Relaxed structures from a DFT study of Ge on Si's site next to interstitial C in Si (Fd-3m)

They can include metastable forms, forms that only their symmetry keeps from distorting, and reference structures, such as a clean host or a free molecule. Many lattices were held, and may come from another functional. Learned potentials proposed many of the starting structures, and made any amorphous part.

A supercell with the defect (1 C, 1 Ge and 215 Si atoms), relaxed in r2SCAN:
217
Lattice="16.3327 0 0 0 0 16.3327 0 -16.3327 0" pbc="T T T"
Si 11.689 -15.765 0.435
Si 14.13 -1.874 0.406
Si 0.668 -15.665 0.677
Si 6.132 -15.654 0.684
Si 8.927 -13.01 0.687
Si 3.403 -12.93 0.683
Si 14.276 -12.943 0.676
Si 0.68 -10.209 0.683
Si 6.144 -10.228 0.687
Si 11.57 -10.215 0.683
Si 3.385 -7.468 0.687
Si 8.847 -7.486 0.682
Si 14.289 -7.479 0.685
Si 6.125 -4.763 0.683
Si 0.612 -4.695 0.673
Si 11.583 -4.75 0.678
Si 3.396 -2.039 0.684
Si 8.862 -2.025 0.677
C 12.913 -0.659 0.948
Si 10.353 -14.435 2.001
Si 4.77 -14.289 2.041
Si 15.627 -14.316 2.041
Si 2.038 -11.573 2.045
Si 7.531 -11.614 2.028
Si 12.934 -11.576 2.044
Si 10.206 -8.853 2.04
Si 4.764 -8.848 2.038
Si 15.651 -8.844 2.041
Si 1.999 -6.081 2.03
Si 7.488 -6.122 2.045
Si 12.921 -6.123 2.046
Si 4.761 -3.401 2.041
Si 10.229 -3.381 2.043
Ge 15.488 -3.237 2.005
Si 2.04 -0.671 2.046
Si 7.494 -0.683 2.044
Si 12.941 -0.707 2.681
Si 8.885 -15.673 3.394
Si 3.407 -15.647 3.402
Si 11.59 -12.968 3.395
Si 0.667 -12.944 3.397
Si 6.141 -12.937 3.399
Si 3.403 -10.209 3.401
Si 8.853 -10.225 3.398
Si 14.291 -10.209 3.402
Si 0.673 -7.473 3.399
Si 6.124 -7.488 3.401
Si 11.563 -7.491 3.402
Si 3.389 -4.756 3.398
Si 8.857 -4.754 3.399
Si 14.25 -4.751 3.419
Si 0.666 -1.999 3.42
Si 6.125 -2.042 3.402
Si 14.4 -15.556 3.646
Si 11.465 -2.16 3.65
Si 7.511 -14.302 4.748
Si 10.219 -11.594 4.748
Si 2.045 -14.288 4.765
Si 4.774 -11.569 4.755
Si 15.654 -11.567 4.763
Si 7.486 -8.858 4.755
Si 2.042 -8.838 4.755
Si 12.93 -8.848 4.761
Si 4.754 -6.125 4.755
Si 10.205 -6.129 4.766
Si 15.643 -6.109 4.756
Si 2.026 -3.393 4.756
Si 7.483 -3.405 4.764
Si 4.765 -0.68 4.761
Si 12.919 -14.233 4.875
Si 12.937 -3.475 4.895
Si 10.148 -0.669 4.876
Si 15.722 -0.686 4.893
Si 6.135 -15.654 6.114
Si 3.409 -12.925 6.118
Si 8.85 -12.934 6.123
Si 0.685 -10.204 6.118
Si 6.125 -10.209 6.124
Si 11.57 -10.219 6.114
Si 3.402 -7.486 6.123
Si 8.84 -7.494 6.118
Si 14.289 -7.483 6.12
Si 0.677 -4.761 6.125
Si 6.118 -4.77 6.118
Si 3.398 -2.04 6.119
Si 0.731 -15.629 6.193
Si 11.563 -15.647 6.183
Si 14.307 -12.886 6.181
Si 11.545 -4.818 6.195
Si 8.8 -2.059 6.183
Si 14.299 -2.051 6.185
Si 4.773 -14.289 7.472
Si 10.195 -14.278 7.515
Si 15.665 -14.274 7.517
Si 2.049 -11.562 7.479
Si 7.487 -11.57 7.481
Si 12.928 -11.542 7.513
Si 10.206 -8.857 7.473
Si 4.764 -8.847 7.485
Si 15.655 -8.841 7.476
Si 12.933 -6.158 7.52
Si 2.041 -6.125 7.482
Si 7.478 -6.133 7.479
Si 4.757 -3.405 7.476
Si 10.192 -3.416 7.517
Si 15.666 -3.417 7.519
Si 2.073 -0.683 7.518
Si 7.457 -0.678 7.515
Si 12.931 -0.682 7.523
Si 6.123 -12.929 8.842
Si 3.404 -10.206 8.848
Si 8.844 -10.208 8.842
Si 0.682 -7.488 8.843
Si 6.122 -7.488 8.849
Si 3.403 -4.766 8.843
Si 8.833 -15.651 8.861
Si 3.426 -15.645 8.853
Si 14.298 -15.645 8.865
Si 0.697 -12.911 8.859
Si 11.567 -12.917 8.861
Si 14.297 -10.188 8.852
Si 11.56 -7.512 8.854
Si 8.827 -4.781 8.858
Si 14.291 -4.779 8.864
Si 0.695 -2.044 8.863
Si 6.102 -2.049 8.853
Si 11.56 -2.05 8.866
Si 2.062 -14.28 10.204
Si 7.474 -14.286 10.212
Si 12.93 -14.283 10.212
Si 4.766 -11.568 10.208
Si 10.203 -11.558 10.213
Si 15.662 -11.547 10.204
Si 2.042 -8.845 10.208
Si 7.485 -8.849 10.208
Si 12.93 -8.848 10.209
Si 4.762 -6.125 10.209
Si 10.198 -6.145 10.204
Si 15.658 -6.137 10.214
Si 2.054 -3.408 10.215
Si 7.465 -3.412 10.204
Si 12.929 -3.411 10.213
Si 4.764 -0.679 10.209
Si 10.199 -0.68 10.213
Si 15.661 -0.68 10.213
Si 11.566 -15.65 11.565
Si 0.7 -15.644 11.553
Si 6.107 -15.65 11.564
Si 3.41 -12.925 11.579
Si 8.839 -12.923 11.564
Si 14.297 -12.908 11.551
Si 0.685 -10.2 11.579
Si 6.125 -10.209 11.571
Si 11.565 -10.191 11.565
Si 3.401 -7.486 11.571
Si 8.841 -7.494 11.579
Si 14.292 -7.503 11.565
Si 0.687 -4.771 11.566
Si 6.117 -4.769 11.579
Si 11.559 -4.783 11.554
Si 3.418 -2.043 11.566
Si 8.824 -2.049 11.552
Si 14.292 -2.043 11.565
Si 4.766 -14.288 12.943
Si 10.2 -14.283 12.912
Si 15.669 -14.27 12.891
Si 2.046 -11.564 12.936
Si 7.485 -11.568 12.934
Si 12.936 -11.54 12.903
Si 4.763 -8.846 12.93
Si 10.206 -8.848 12.943
Si 15.654 -8.845 12.942
Si 12.923 -6.15 12.905
Si 2.043 -6.125 12.935
Si 7.482 -6.128 12.936
Si 4.764 -3.404 12.942
Si 10.188 -3.418 12.892
Si 15.658 -3.409 12.912
Si 2.068 -0.673 12.905
Si 7.458 -0.686 12.903
Si 12.93 -0.679 12.918
Si 8.806 -15.649 14.237
Si 14.312 -15.622 14.236
Si 11.563 -12.89 14.236
Si 14.292 -4.799 14.24
Si 11.539 -2.062 14.237
Si 0.715 -2.045 14.239
Si 3.402 -15.652 14.299
Si 0.681 -12.929 14.289
Si 6.132 -12.928 14.304
Si 3.406 -10.204 14.298
Si 8.844 -10.214 14.302
Si 14.291 -10.209 14.299
Si 0.681 -7.481 14.302
Si 6.12 -7.489 14.297
Si 11.568 -7.484 14.299
Si 3.398 -4.765 14.3
Si 8.846 -4.764 14.29
Si 6.126 -2.042 14.3
Si 12.943 -14.228 15.556
Si 15.642 -6.114 15.649
Si 12.907 -3.455 15.555
Si 2.033 -3.392 15.648
Si 10.151 -0.69 15.559
Si 15.71 -0.654 15.553
Si 2.034 -14.29 15.659
Si 7.498 -14.3 15.651
Si 4.766 -11.568 15.656
Si 10.216 -11.58 15.65
Si 15.653 -11.576 15.659
Si 2.042 -8.844 15.657
Si 7.485 -8.848 15.656
Si 12.93 -8.846 15.659
Si 4.762 -6.124 15.657
Si 10.208 -6.115 15.66
Si 7.496 -3.401 15.661
Si 4.764 -0.68 15.659
